Relaxed structures from a DFT study of these cases:
- Cu on Ga's site with added H near the interface of amorphous Al2O3 on amorphous InGaZnO4
- Cu on Ga's site near the interface of amorphous Al2O3 on amorphous InGaZnO4

They can include metastable forms and reference structures, such as a clean host or a free molecule. Learned potentials proposed many of the starting structures, and made any amorphous part.

A periodic cell (Al52CuGa19In20O158Zn20, charge +2), relaxed in r2SCAN:
270
Lattice="11 0 0 0 11 0 0 0 25.6374" pbc="T T T"
O 7.572 9.462 0.231
Ga 8.292 3.708 0.307
O 0.271 9.892 0.256
In 2.575 3.915 0.501
Zn 3.545 0.493 0.647
Zn 6.921 0.228 0.657
O 5.682 7.184 0.675
Ga 5.695 5.292 1.062
O 8.964 5.283 1.087
In 10.934 6.103 1.121
In 3.554 7.477 1.116
In 9.404 9.058 1.058
O 5.862 3.2 1.188
O 1.37 7.685 1.151
O 3.843 5.345 1.356
O 3.098 2.15 1.637
O 9.073 2.617 1.618
Zn 10.975 2.865 1.631
O 3.346 9.788 1.611
O 0.421 0.945 1.757
Zn 1.469 9.614 1.844
O 0.927 4.446 2.176
O 5.838 0.244 2.357
O 9.642 7.489 2.527
O 8.82 10.537 2.518
Ga 5.797 2.07 2.57
O 6.391 5.548 2.86
Zn 8.437 5.77 2.932
Ga 10.394 0.26 3.102
O 4.25 7.683 3.146
Ga 2.844 1.933 3.42
Zn 8.839 2.826 3.506
O 0.428 9.687 3.521
In 4.287 9.856 3.499
O 1.082 6.686 3.78
O 7.145 2.046 3.859
O 4.588 2.62 3.902
Zn 4.973 4.635 3.892
Ga 1.365 4.843 3.95
Ga 10.74 7.941 3.942
O 2.903 0.294 4.214
O 9.366 4.506 4.24
In 7.395 10.878 4.16
In 6.003 7.291 4.309
O 1.678 2.97 4.357
Zn 2.886 7.098 4.4
O 10.116 1.405 4.521
O 6.038 9.353 4.468
O 3.227 5.147 4.584
O 7.882 6.841 5.042
Zn 1.593 10.092 5.093
O 2.961 8.774 5.311
Ga 5.753 2.37 5.484
O 6.167 4.197 5.483
Zn 0.115 2.871 5.588
O 8.745 10.035 5.554
O 10.606 8.077 5.742
O 0.852 4.819 5.914
O 6.601 0.851 6.002
In 8.323 4.936 5.95
O 5.037 6.85 6.191
In 2.804 3.89 6.29
In 9.821 0.465 6.545
O 4.184 2.258 6.63
Zn 0.22 6.477 6.591
In 8.627 8.193 6.591
O 0.863 10.622 6.825
O 9.727 2.594 7.017
Zn 2.746 0.804 7.136
O 1.508 2.412 7.137
In 3.842 8.222 7.128
Zn 5.738 5.333 7.172
O 9.383 6.275 7.403
O 4.219 10.276 7.489
O 1.699 7.491 7.71
In 6.398 10.776 7.738
O 7.422 4.379 7.755
O 7.052 8.772 7.881
O 4.061 4.501 7.952
Ga 0.904 9.196 8.084
O 8.473 0.405 8.207
In 8.079 2.536 8.537
Ga 4.433 2.607 8.563
In 0.183 3.094 8.642
O 10.164 9.076 8.711
O 6.092 1.824 8.751
Zn 8.443 5.551 9.031
O 3.347 1.151 9.116
Zn 1.604 6.14 9.134
O 6.035 6.1 9.23
O 4.231 8.342 9.36
O 1.992 9.871 9.409
Ga 3.911 10.271 9.409
O 9.425 3.873 9.598
O 10.907 1.307 9.685
O 1.592 4.209 9.715
Ga 4.532 5.234 9.686
In 6.377 8.115 9.767
O 5.783 10.354 9.982
Zn 1.636 0.635 10.073
In 9.386 10.997 10.071
Ga 9.965 7.995 10.212
O 4.384 3.496 10.317
O 3.159 6.254 10.333
O 8.321 7.127 10.282
O 0.295 6.804 10.447
O 8.111 1.594 10.64
Zn 6.199 1.224 10.684
Cu 3.445 7.901 10.984
Ga 2.665 3.33 11.096
O 9.787 9.453 11.395
O 2.103 1.674 11.605
In 9.411 2.959 11.608
O 3.417 9.645 11.702
In 1.168 5.749 12.013
Zn 7.967 6.363 12.106
O 5.752 7.932 12.07
O 5.165 1.4 12.28
O 0.119 3.856 12.303
O 8.277 4.555 12.382
O 5.894 6.461 12.357
O 2.804 4.492 12.491
O 2.673 7.37 12.53
Zn 4.781 10.571 12.653
O 10.129 1.191 12.774
Ga 0.97 1.35 13.011
Zn 4.341 5.364 13.075
Ga 2.17 9.097 13.161
Ga 9.75 9.135 13.236
O 8.298 7.932 13.258
O 0.427 8.359 13.557
Ga 5.828 2.309 13.697
O 7.656 2.303 13.819
Ga 6.612 8.394 13.813
O 1.672 10.805 13.773
O 5.842 4.186 13.915
O 0.323 5.757 13.901
Al 7.887 4.109 14.03
O 6.137 10.169 14.003
Al 0.098 4.032 14.152
O 1.039 2.542 14.347
O 9.521 10.102 14.748
In 9.263 1.219 14.798
O 3.153 9.111 14.847
O 9.475 3.679 14.861
Al 0.519 7.149 14.89
O 7.593 5.622 15.003
O 4.042 5.793 15.1
O 5.691 7.554 15.228
O 5.26 1.531 15.314
Al 5.809 5.476 15.371
Al 3.712 7.546 15.529
Al 2.047 10.433 15.538
Al 6.147 10.99 15.615
O 2.009 6.859 15.727
O 3.089 3.455 15.829
O 10.161 7.345 15.933
Al 2.432 5.087 16.04
Al 1.446 2.528 16.091
O 0.695 4.286 16.072
O 7.749 0.425 16.188
O 2.31 0.995 16.248
Al 8.542 6.592 16.234
O 8.084 8.401 16.278
Al 9.797 9.108 16.281
O 0.599 9.646 16.269
Al 4.578 2.797 16.429
O 10.568 1.889 16.515
O 5.737 4.169 16.646
Al 9.813 3.573 16.712
O 5.49 9.765 16.714
Al 6.47 8.21 16.914
O 8.978 5.138 17.203
O 8.038 2.866 17.267
O 6.847 6.415 17.339
O 3.993 7.689 17.348
Al 7.255 4.436 17.575
O 2.807 10.162 17.618
Al 7.854 1.199 17.776
O 2.535 5.252 17.818
O 4.327 1.97 17.932
Al 4.267 9.349 17.915
O 1.585 2.586 18.029
Al 1.064 9.615 17.982
Al 2.669 1.061 18.117
O 10.142 9.156 18.334
Al 2.728 6.89 18.38
O 10.359 3.522 18.506
O 1.377 7.995 18.539
O 6.464 0.52 18.646
Al 10.901 1.785 18.588
Al 1.177 4.313 18.627
O 9.312 0.826 18.711
O 6.668 8.516 18.694
O 0.907 0.199 18.769
O 0.146 5.768 18.863
Al 9.468 5.068 19.174
Al 7.214 6.813 19.152
Al 10.713 7.457 19.212
O 7.456 4.787 19.314
O 8.964 6.892 19.271
Al 5.13 1.532 19.484
Al 9.475 10.307 19.588
O 4.546 9.362 19.68
Al 6.38 9.98 19.818
O 3.358 0.889 19.859
O 3.448 6.749 19.974
O 1.883 4.238 20.331
O 0.464 1.898 20.396
O 5.952 6.412 20.354
O 6.005 2.82 20.452
O 8.012 10.15 20.485
Al 0.984 0.187 20.677
Al 6.17 4.641 20.785
Al 4.846 7.769 20.785
O 2.09 9.764 20.842
O 5.581 0.374 20.894
O 9.757 4.752 20.907
O 0.12 7.509 20.948
O 10.466 10.323 21.007
Al 3.762 10.502 20.959
Al 2.942 5.467 21.077
Al 1.279 2.988 21.455
O 6.207 8.797 21.469
O 4.379 4.577 21.644
Al 6.61 1.681 21.824
Al 0.034 5.815 21.774
Al 1.672 8.178 21.766
O 3.606 8.226 22.039
Al 7.609 9.623 22.133
O 8.282 2.342 22.242
O 1.794 6.272 22.15
O 7.205 4.855 22.299
Al 8.903 4.199 22.379
O 0.987 0.47 22.493
O 2.676 2.463 22.498
O 0.371 3.934 22.609
Al 10.614 10.229 22.831
O 3.865 10.944 22.759
Al 4.137 3.367 22.92
O 7.005 0.106 23.01
O 9.074 9.071 22.972
O 5.611 2.401 23.13
O 9.784 5.949 23.068
Al 2.448 0.852 23.294
O 0.774 8.857 23.268
O 5.034 6.435 23.623
Al 6.587 5.746 23.71
Al 4.138 7.896 23.666
Al 5.356 10.825 23.732
Al 9.273 7.459 23.759
Al 8.708 1.707 23.862
O 10.006 0.513 24.172
O 9.311 3.532 24.217
O 7.581 7.157 24.209
Al 0.103 3.898 24.319
O 5.355 9.123 24.257
O 4.055 3.461 24.692
O 2.821 8.028 24.797
O 2.132 0.501 24.951
Al 5.713 2.638 25.023
Al 1.04 8.384 25.012
O 6.681 4.59 25.101
O 5.199 0.799 25.227
O 7.504 1.939 25.176
O 1.006 5.113 25.198
O 10.267 7.648 25.223
Al 6.545 8.21 25.209
O 0.583 2.548 25.351
Al 0.433 0.717 25.503

A periodic cell (Al52CuGa19In20O158Zn20), relaxed in r2SCAN:
270
Lattice="11 0 0 0 11 0 0 0 25.6374" pbc="T T T"
O 7.567 9.457 0.207
O 0.275 9.883 0.221
Ga 8.284 3.706 0.29
In 2.555 3.909 0.488
Zn 6.918 0.227 0.639
Zn 3.541 0.494 0.647
O 5.684 7.174 0.661
Ga 5.681 5.277 1.046
In 9.404 9.055 1.039
O 8.952 5.28 1.072
In 10.929 6.094 1.121
In 3.548 7.473 1.092
O 1.365 7.679 1.121
O 5.828 3.187 1.157
O 3.828 5.346 1.309
O 3.087 2.149 1.625
O 9.068 2.609 1.583
Zn 10.97 2.851 1.62
O 3.346 9.776 1.58
O 0.407 0.93 1.73
Zn 1.468 9.607 1.823
O 0.926 4.432 2.152
O 5.825 0.239 2.318
Ga 5.795 2.063 2.549
O 9.665 7.484 2.497
O 8.828 10.534 2.483
O 6.386 5.514 2.825
Zn 8.445 5.766 2.936
Ga 10.405 0.237 3.098
O 4.25 7.671 3.11
Ga 2.852 1.928 3.416
Zn 8.86 2.804 3.487
O 0.447 9.673 3.506
In 4.284 9.837 3.48
O 1.106 6.67 3.725
O 7.158 2.033 3.811
O 4.598 2.603 3.891
Zn 4.988 4.622 3.908
Ga 1.355 4.826 3.943
Ga 10.764 7.918 3.922
In 7.408 10.876 4.138
O 2.897 0.275 4.177
O 9.406 4.482 4.204
In 6.028 7.274 4.245
O 1.664 2.957 4.321
Zn 2.905 7.069 4.388
O 6.057 9.338 4.413
O 10.119 1.394 4.499
O 3.23 5.123 4.566
O 7.931 6.808 4.934
Zn 1.609 10.076 5.108
O 2.985 8.754 5.281
O 6.213 4.182 5.446
Ga 5.773 2.365 5.479
O 8.777 10.022 5.498
Zn 0.141 2.843 5.584
O 10.621 8.043 5.714
O 0.858 4.816 5.895
In 8.367 4.918 5.923
O 6.642 0.851 5.973
O 5.093 6.821 6.112
In 2.815 3.917 6.316
In 9.845 0.432 6.542
In 8.629 8.17 6.515
O 4.221 2.291 6.623
Zn 0.245 6.474 6.644
O 0.863 10.585 6.828
O 9.767 2.568 7.018
Zn 2.792 0.813 7.134
O 1.541 2.386 7.097
Zn 5.775 5.322 7.146
In 3.939 8.238 7.073
O 9.369 6.277 7.373
O 4.241 10.353 7.4
O 7.455 4.349 7.717
O 1.667 7.46 7.739
In 6.427 10.787 7.723
O 7.077 8.771 7.809
O 4.105 4.524 7.934
Ga 0.947 9.182 8.121
O 8.506 0.392 8.206
In 8.123 2.528 8.538
Ga 4.474 2.612 8.564
In 0.228 3.051 8.638
O 6.136 1.821 8.734
O 10.218 9.103 8.794
Zn 8.42 5.562 9.008
O 3.383 1.162 9.127
O 6.119 6.062 9.232
Zn 1.663 6.156 9.23
O 4.31 8.33 9.176
Ga 3.954 10.24 9.329
O 2.057 9.88 9.412
O 9.459 3.889 9.587
O 10.977 1.284 9.717
O 1.628 4.167 9.678
Ga 4.561 5.261 9.678
In 6.39 8.114 9.705
O 5.799 10.361 9.957
In 9.44 10.983 10.075
Zn 1.723 0.62 10.156
O 4.438 3.497 10.288
O 8.37 7.142 10.277
Ga 10.028 7.995 10.275
O 3.215 6.221 10.389
O 8.173 1.604 10.646
O 0.392 6.859 10.579
Zn 6.25 1.221 10.672
Cu 3.524 7.976 11.016
Ga 2.718 3.372 11.063
O 9.843 9.458 11.466
In 9.445 3.059 11.594
O 2.068 1.755 11.656
O 3.368 9.778 11.818
O 5.809 7.997 12.043
Zn 7.942 6.356 12.055
In 1.347 5.908 12.187
O 5.247 1.444 12.282
O 10.972 4.262 12.383
O 8.176 4.537 12.378
O 5.911 6.528 12.366
O 2.855 4.458 12.498
Zn 4.796 10.634 12.658
O 10.142 1.363 12.811
O 2.864 7.307 12.829
Zn 4.227 5.638 13.02
Ga 0.989 1.358 13.078
Ga 2.253 9.071 13.187
O 8.313 7.875 13.291
Ga 9.797 9.026 13.272
O 0.464 8.165 13.566
Ga 5.821 2.376 13.714
Ga 6.624 8.405 13.802
O 1.511 10.745 13.813
O 5.799 4.228 13.917
O 7.654 2.356 13.954
O 6.16 10.186 14.008
Al 0.097 4.091 14.136
Al 7.88 4.153 14.061
O 1.01 2.622 14.378
O 1.042 5.572 14.372
O 9.53 10.059 14.738
In 9.239 1.184 14.798
O 9.506 3.882 14.883
O 3.151 9.179 14.915
O 7.523 5.63 15.047
O 3.961 5.842 15.118
Al 0.643 7.162 15.057
O 5.669 7.579 15.217
O 5.224 1.554 15.315
Al 5.722 5.441 15.328
Al 6.127 0.014 15.606
Al 3.74 7.603 15.561
Al 1.979 10.423 15.552
O 3.004 3.467 15.838
O 10.131 7.298 15.885
Al 2.344 5.133 15.959
Al 1.381 2.525 16.143
O 2.05 7.048 16.086
O 7.738 0.402 16.195
O 2.243 0.984 16.251
Al 8.497 6.576 16.252
O 8.057 8.379 16.305
Al 9.756 9.073 16.285
O 0.562 9.592 16.293
Al 4.503 2.815 16.427
O 10.486 1.877 16.461
O 0.625 4.228 16.45
Al 9.79 3.586 16.737
O 5.665 4.184 16.654
O 5.483 9.804 16.722
Al 6.413 8.201 16.929
O 7.976 2.874 17.247
O 8.931 5.14 17.243
O 6.82 6.423 17.38
O 4.11 7.727 17.376
Al 7.198 4.449 17.571
O 2.765 10.16 17.65
Al 7.832 1.208 17.769
O 2.571 5.232 17.786
O 4.276 1.955 17.923
Al 4.26 9.396 17.918
Al 1.025 9.589 18.012
Al 2.627 1.04 18.13
O 1.522 2.508 18.079
Al 2.707 6.905 18.249
O 10.098 9.125 18.34
Al 1.121 4.324 18.446
O 10.259 3.47 18.556
O 1.352 7.992 18.6
O 6.441 0.535 18.651
O 9.278 0.813 18.721
Al 10.859 1.779 18.676
O 6.667 8.537 18.708
O 0.844 0.162 18.809
O 0.089 5.755 18.825
Al 9.426 5.043 19.184
Al 7.192 6.827 19.164
Al 10.684 7.429 19.23
O 7.411 4.77 19.323
O 8.932 6.878 19.323
Al 5.097 1.532 19.475
Al 9.452 10.289 19.59
O 4.532 9.385 19.68
Al 6.364 9.99 19.822
O 3.329 0.882 19.866
O 3.428 6.77 19.893
O 1.836 4.238 20.244
O 5.968 2.816 20.442
O 5.929 6.418 20.358
O 0.423 1.864 20.453
O 7.991 10.165 20.498
Al 0.955 0.157 20.706
Al 4.808 7.769 20.739
Al 6.136 4.641 20.764
O 2.074 9.748 20.849
O 5.556 0.379 20.895
O 9.733 4.73 20.917
Al 2.911 5.463 20.96
O 0.081 7.481 20.963
O 10.437 10.292 21.019
Al 3.74 10.496 20.961
Al 1.281 3.017 21.402
O 6.179 8.798 21.462
O 4.338 4.577 21.59
Al 1.656 8.146 21.743
Al 6.578 1.681 21.81
Al 0.028 5.781 21.772
O 3.593 8.207 22.017
O 1.8 6.253 22.094
Al 7.583 9.614 22.133
O 8.251 2.332 22.226
O 7.171 4.847 22.285
Al 8.86 4.188 22.37
O 0.972 0.416 22.52
O 2.661 2.448 22.454
O 0.408 3.955 22.592
Al 10.593 10.195 22.84
O 3.846 10.932 22.756
Al 4.106 3.38 22.886
O 6.983 0.099 23.009
O 9.047 9.055 22.974
O 5.587 2.417 23.108
O 9.774 5.925 23.072
Al 2.434 0.854 23.286
O 0.749 8.812 23.254
O 5.009 6.404 23.622
Al 4.127 7.872 23.64
Al 6.567 5.735 23.7
Al 5.336 10.804 23.724
Al 8.686 1.693 23.843
Al 9.261 7.44 23.75
O 9.977 0.497 24.163
O 9.301 3.518 24.181
O 7.564 7.143 24.189
O 5.343 9.1 24.24
Al 0.091 3.901 24.293
O 4.022 3.455 24.661
O 2.813 8.016 24.77
O 2.131 0.519 24.947
Al 5.687 2.633 24.998
Al 1.031 8.363 24.996
O 6.673 4.578 25.082
O 5.182 0.794 25.202
O 7.485 1.937 25.154
O 0.987 5.114 25.18
O 10.251 7.637 25.212
Al 6.54 8.2 25.198
O 0.562 2.545 25.323
Al 0.425 0.712 25.485

A periodic cell (Al52CuGa19In20O158Zn20, charge -1, net moment 1 μB), relaxed in r2SCAN:
270
Lattice="11 0 0 0 11 0 0 0 25.6374" pbc="T T T"
O 7.566 9.459 0.202
O 0.286 9.889 0.205
Ga 8.308 3.735 0.297
In 2.565 3.927 0.483
Zn 6.947 0.233 0.679
Zn 3.553 0.541 0.696
O 5.721 7.16 0.674
In 9.408 9.062 1.016
Ga 5.683 5.27 1.081
O 8.963 5.312 1.089
In 3.582 7.495 1.07
O 1.387 7.696 1.125
O 5.811 3.205 1.175
In 10.946 6.119 1.186
O 3.828 5.37 1.294
O 9.088 2.643 1.589
Zn 10.99 2.86 1.609
O 3.348 9.794 1.584
O 0.404 0.938 1.694
O 3.051 2.197 1.663
Zn 1.469 9.63 1.813
O 0.933 4.426 2.185
O 5.812 0.28 2.344
O 8.776 10.576 2.412
O 9.618 7.529 2.52
Ga 5.81 2.112 2.59
O 6.378 5.51 2.874
Ga 10.356 0.268 3.028
Zn 8.433 5.794 2.955
O 4.285 7.665 3.079
Ga 2.816 2.025 3.461
Zn 8.887 2.856 3.502
O 0.389 9.706 3.459
In 4.243 9.854 3.494
O 1.023 6.691 3.665
O 7.192 2.071 3.806
O 4.585 2.659 3.906
Ga 10.718 7.968 3.947
Zn 4.987 4.668 4.01
Ga 1.305 4.854 3.972
O 2.867 0.343 4.132
In 7.342 10.897 4.077
O 9.396 4.553 4.207
Zn 2.847 7.094 4.236
In 6.022 7.285 4.29
O 10.145 1.436 4.413
O 1.628 3.001 4.448
O 6.016 9.343 4.415
O 3.192 5.174 4.56
O 7.906 6.823 5.017
Zn 1.559 10.184 5.031
O 2.906 8.813 5.079
Ga 5.643 2.403 5.546
O 8.703 10.056 5.456
O 6.161 4.187 5.574
Zn 0.061 3.038 5.737
O 10.634 8.158 5.739
O 6.434 0.815 5.856
O 0.838 4.966 5.894
In 8.359 4.881 5.976
O 5.02 6.834 6.122
In 9.711 0.594 6.377
In 2.732 4.068 6.385
O 4.041 2.37 6.613
In 8.642 8.208 6.566
O 9.398 2.733 6.702
O 0.788 10.795 6.72
Zn 0.313 6.606 6.755
In 3.811 8.315 6.909
Zn 2.603 0.963 7.126
O 4.024 10.433 7.233
O 1.36 2.614 7.268
Zn 5.73 5.455 7.344
O 9.449 6.302 7.352
O 1.721 7.744 7.63
In 6.364 10.816 7.624
O 7.44 4.529 7.833
O 7.042 8.802 7.801
Ga 0.796 9.349 7.925
O 3.988 4.561 8.027
O 8.467 0.462 8.082
O 6.099 1.945 8.534
In 8.108 2.603 8.463
Ga 4.398 2.677 8.556
O 10.111 9.081 8.652
Zn 8.637 5.546 9.015
O 4.164 8.381 8.993
O 3.261 1.208 9.097
In 0.404 3.094 9.083
Ga 3.854 10.28 9.14
O 5.844 6.123 9.31
O 1.935 9.813 9.372
O 10.987 1.134 9.628
O 9.504 3.798 9.572
O 5.652 10.532 9.64
Zn 2.307 7.748 9.724
In 6.253 8.149 9.665
Ga 4.305 5.278 9.822
In 9.363 10.921 9.937
O 1.923 3.966 10.091
O 8.399 7.041 10.217
Ga 10.032 7.931 10.187
Zn 1.678 0.499 10.262
O 4.593 3.456 10.326
O 0.553 6.988 10.434
Zn 6.131 1.291 10.492
O 8.083 1.526 10.526
O 3.214 6.381 10.755
Ga 3.06 3.022 11.332
O 9.787 9.42 11.318
In 9.2 2.831 11.714
In 1.431 5.444 11.683
O 6.108 8.795 11.656
O 2.22 1.464 11.777
O 3.397 9.489 11.85
Zn 7.712 6.315 11.98
O 10.995 3.754 12.102
Cu 4.459 7.798 12.116
O 5.239 1.301 12.183
O 8.175 4.529 12.379
Zn 5.077 10.386 12.391
O 3.02 4.28 12.627
O 5.833 6.547 12.747
O 10.158 1.161 12.804
Ga 0.983 1.293 13.124
Ga 9.789 8.957 13.124
O 8.358 7.76 13.247
Ga 2.314 9.101 13.317
Zn 4.495 5.198 13.366
O 0.541 8.28 13.423
O 3.187 7.347 13.488
Ga 6.572 8.198 13.629
Ga 5.92 2.117 13.655
O 0.667 5.584 13.691
O 7.79 2.212 13.759
Al 0.011 3.994 13.865
O 1.521 10.749 13.931
O 5.897 3.911 13.953
Al 7.766 4.096 14.047
O 6.199 10.026 14.037
O 1.025 2.643 14.342
O 9.523 9.964 14.619
Al 0.687 6.994 14.659
In 9.286 1.073 14.796
O 9.497 3.864 14.814
O 7.497 5.575 15.078
O 3.128 9.241 15.121
O 5.313 1.437 15.31
Al 3.654 7.514 15.325
O 5.736 7.596 15.328
O 4.13 5.708 15.371
O 10.233 7.232 15.61
Al 6.161 10.876 15.585
Al 1.948 10.43 15.663
Al 5.837 5.714 15.838
O 1.985 6.781 15.791
O 3.073 3.396 15.875
Al 1.404 2.539 16.112
Al 2.511 5.061 16.118
Al 8.677 6.489 16.069
Al 9.844 8.968 16.062
O 7.783 0.307 16.185
O 2.235 1 16.306
O 10.535 1.878 16.412
Al 4.608 2.741 16.395
O 0.708 4.264 16.411
O 8.223 8.232 16.414
O 0.481 9.651 16.397
Al 9.857 3.581 16.668
O 5.756 4.085 16.751
O 5.545 9.776 16.814
Al 6.524 8.222 16.931
O 8.08 2.8 17.202
O 8.951 5.136 17.212
O 3.967 7.684 17.321
O 6.669 6.363 17.403
Al 7.29 4.322 17.605
Al 7.893 1.143 17.743
O 2.73 10.173 17.721
Al 4.201 9.326 17.85
O 4.315 1.902 17.912
O 2.609 5.221 17.893
Al 2.643 1.045 18.148
O 1.536 2.525 18.116
Al 0.987 9.57 18.107
Al 2.754 6.889 18.348
O 10.285 3.47 18.529
Al 1.13 4.318 18.478
O 1.382 7.941 18.596
O 10.188 9.072 18.58
O 6.506 0.535 18.667
O 9.32 0.793 18.735
Al 10.889 1.781 18.712
O 6.748 8.496 18.724
O 0.85 0.177 18.877
O 0.103 5.74 18.864
Al 7.208 6.781 19.149
Al 9.458 5.02 19.215
O 7.468 4.703 19.334
Al 10.691 7.418 19.281
O 8.938 6.812 19.37
Al 5.127 1.502 19.466
O 4.563 9.349 19.644
Al 9.482 10.291 19.657
Al 6.392 9.969 19.787
O 3.353 0.884 19.893
O 3.47 6.756 19.966
O 1.849 4.254 20.3
O 5.96 6.379 20.359
O 0.426 1.885 20.505
O 5.98 2.79 20.46
O 7.997 10.168 20.523
Al 4.854 7.759 20.745
Al 0.965 0.172 20.75
Al 6.161 4.611 20.77
O 5.577 0.342 20.892
O 9.777 4.683 20.949
O 2.075 9.746 20.867
Al 2.943 5.454 21.021
O 0.114 7.449 21.01
Al 3.764 10.466 20.95
O 10.433 10.346 21.104
Al 1.311 3.018 21.441
O 6.206 8.763 21.483
O 4.373 4.561 21.623
Al 6.59 1.647 21.814
Al 0.074 5.753 21.806
Al 1.677 8.144 21.767
O 3.626 8.238 22.018
Al 7.596 9.602 22.143
O 8.258 2.32 22.245
O 1.846 6.262 22.155
O 7.186 4.834 22.3
Al 8.867 4.17 22.381
O 2.692 2.436 22.476
O 1.002 0.416 22.573
O 0.471 3.976 22.636
O 3.877 10.923 22.767
Al 4.138 3.356 22.9
Al 10.607 10.202 22.884
O 6.997 0.089 23.029
O 9.057 9.049 23.006
O 5.609 2.388 23.128
O 9.802 5.908 23.097
Al 2.477 0.846 23.308
O 0.762 8.81 23.274
O 5.029 6.415 23.634
Al 4.148 7.884 23.636
Al 6.58 5.729 23.711
Al 9.284 7.428 23.759
Al 5.353 10.806 23.752
Al 8.686 1.689 23.863
O 9.985 0.507 24.191
O 9.313 3.518 24.192
O 7.585 7.13 24.198
Al 0.096 3.935 24.318
O 5.356 9.1 24.263
O 4.047 3.454 24.673
O 2.832 8.022 24.767
O 2.166 0.536 24.974
Al 5.706 2.629 25.018
Al 1.046 8.356 25.005
O 6.691 4.575 25.099
O 5.196 0.795 25.235
O 7.497 1.939 25.182
O 0.983 5.14 25.227
O 10.265 7.632 25.23
Al 6.557 8.188 25.198
O 0.59 2.567 25.318
Al 0.446 0.727 25.47
